Relaxed surfaces of Ag2Al2Se3S (C2)

Miller indices refer to the conventional cell with roughly a = 12.4 Å, b = 6.0 Å, c = 6.0 Å, beta = 118.0°. A slab's termination, or an adsorbate's site, needn't be the most stable one. Unless it was free, the lattice is the bulk crystal's, which may come from another functional.

A (110) slab (6 Ag, 6 Al, 3 S and 9 Se atoms), relaxed in r2SCAN with the first 10 atoms held:
24
Lattice="5.8832 0 0 -2.8955 6.1575 0 0 0 29.1602" pbc="T T F"
Se 0 2.042 11.502
Ag -1.603 3.984 12.429
Se 0.22 5.891 12.976
Ag 1.603 1.804 13.641
S 2.942 3.754 14.583
Al 1.507 5.475 14.947
Se -0.22 1.261 15.549
Al 4.376 3.155 16.236
Se 0 4.948 16.731
Ag 1.292 0.733 17.658
Se 0.622 3.089 7.463
Ag 4.524 1.782 8.095
Ag -1.044 4.601 8.757
S 2.826 0.755 9.408
Al 1.424 2.583 9.618
Se 2.743 4.497 10.323
Al 4.372 0.258 11.015
Se 3.117 2.647 18.198
Ag 1.344 4.476 19.008
S 5.704 0.347 19.684
Al 4.364 2.172 20.198
Al -1.181 6.102 20.762
Se -0.226 3.991 21.056
Se 2.82 1.611 21.881

A (101) slab (12 Ag, 12 Al, 6 S and 18 Se atoms), relaxed in r2SCAN:
48
Lattice="5.9823 0 0 0 15.8795 0 0 0 24.71" pbc="T T F"
Se 4.361 0.112 6.818
Se 4.067 4.473 7.156
S 4.789 12.286 7.228
Se 4.435 8.529 7.512
Ag 5.384 2.33 7.777
Al 5.446 14.325 7.886
Al 5.572 10.435 8.149
Ag 5.701 6.14 8.152
Ag 3.114 12.656 9.124
Ag 3.392 0.653 9.184
Al 3.012 4.518 9.214
Se 1.629 10.411 9.252
Se 1.492 2.611 9.42
S 1.795 6.475 9.436
Al 2.975 8.374 9.391
Se 1.261 14.552 9.387
Se 4.392 4.445 11.229
Al 5.973 2.653 11.282
Ag 5.969 6.559 11.251
S 4.746 0.713 11.387
Se 4.259 8.651 11.392
Ag 0.066 10.617 11.383
Se 4.487 12.796 11.438
Al 5.967 14.69 11.414
Ag 3.058 0.906 13.327
Se 1.268 2.872 13.318
S 1.755 10.811 13.323
Al 2.976 12.713 13.296
Se 1.496 14.607 13.272
Al 2.982 8.871 13.428
Ag 2.978 4.965 13.459
Se 1.401 7.078 13.481
Al 5.966 3.15 15.319
S 4.787 5.048 15.274
Se 4.483 8.913 15.29
Se 4.252 12.852 15.323
Se 4.62 1.113 15.458
Al 0.02 7.006 15.496
Ag 0.401 10.871 15.526
Ag 0.123 14.747 15.586
Al 2.58 1.089 16.561
Ag 2.71 5.384 16.558
Al 2.455 13.078 16.824
Ag 2.393 9.194 16.933
Se 1.443 2.995 17.198
S 1.798 15.118 17.482
Se 1.075 7.051 17.554
Se 1.369 11.412 17.892

A (110) slab (6 Ag, 6 Al, 3 S and 9 Se atoms), relaxed in r2SCAN with the first 10 atoms held:
24
Lattice="5.8832 0 0 -2.8955 6.1575 0 0 0 29.1451" pbc="T T F"
Ag 1.603 1.804 11.487
S 2.942 3.754 12.429
Al 1.507 5.475 12.793
Se -0.22 1.261 13.396
Al 4.376 3.155 14.083
Se 0 4.948 14.578
Ag 1.292 0.733 15.505
Se 3.115 2.64 16.051
Ag 1.603 4.71 16.716
S -0.046 0.503 17.658
S 2.905 0.908 7.294
Se 2.812 4.651 7.95
Al 1.877 2.536 8.28
Al 4.358 0.255 8.833
Se -0.108 2.157 9.452
Ag -1.789 4.153 10.185
Se 0.225 5.881 10.83
Al 4.408 2.216 18.014
Se -0.259 4.198 18.606
Al -1.595 6.04 19.414
Se 2.763 1.806 19.719
Ag 1.709 4.204 20.291
Ag 4.527 0.782 21.112
Se -2.329 5.487 21.583

A (001) slab (6 Ag, 6 Al, 3 S and 9 Se atoms), relaxed in r2SCAN with the first 10 atoms held:
24
Lattice="5.9823 0 0 -2.9912 6.1116 0 0 0 29.3156" pbc="T T F"
Ag -0.025 4.645 11.754
Se 1.38 0.559 12.381
Al 2.9 2.332 12.888
S 1.746 4.181 13.523
Al 2.9 6.03 14.158
Se 4.371 1.691 14.665
Ag -0.025 3.717 15.293
Se -1.778 5.575 16.114
Ag 2.966 1.321 16.935
Se 1.38 3.346 17.562
Se -1.579 3.862 7.224
S 1.689 1.462 8.186
Al -0.48 5.533 8.343
Al 2.917 3.207 8.927
Se 1.475 5.086 9.547
Ag 0.065 1.067 10.075
Se 4.185 2.794 10.934
Al 2.907 5.107 18.067
S 4.75 0.859 18.696
Al -0.008 2.653 19.428
Se -1.441 4.6 19.765
Ag 2.708 0.892 20.131
Ag 2.724 3.586 21.097
Se 0.843 2.076 21.54

A (11-1) slab (6 Ag, 6 Al, 3 S and 9 Se atoms), relaxed in r2SCAN with the first 8 atoms held:
24
Lattice="6.8043 0 0 -1.6709 6.6369 0 0 0 25.1692" pbc="T T F"
Se 0.656 0.919 11.395
Al 0.82 3.302 11.547
Ag 3.35 6.441 11.474
S 2.988 3.938 11.768
Se -0.402 4.04 13.468
Al 4.141 3.277 13.609
Se 4.07 0.889 13.75
Ag 1.553 0.065 13.775
Se 3.35 4.306 6.837
S 0.549 0.62 7.584
Ag 1.326 3.074 7.833
Al 3.716 6.265 7.952
Se 3.91 0.891 9.294
Ag 3.915 3.723 9.336
Al 1.68 0.005 9.42
Se -0.206 4.262 9.621
Se 3.079 4.243 15.511
Al 3.382 6.616 15.75
S 0.389 0.763 15.938
Ag 0.45 3.512 15.991
Al 0.118 6.197 17.207
Ag 4.564 3.101 17.332
Se 3.868 0.573 17.723
Se -0.234 4.278 18.394
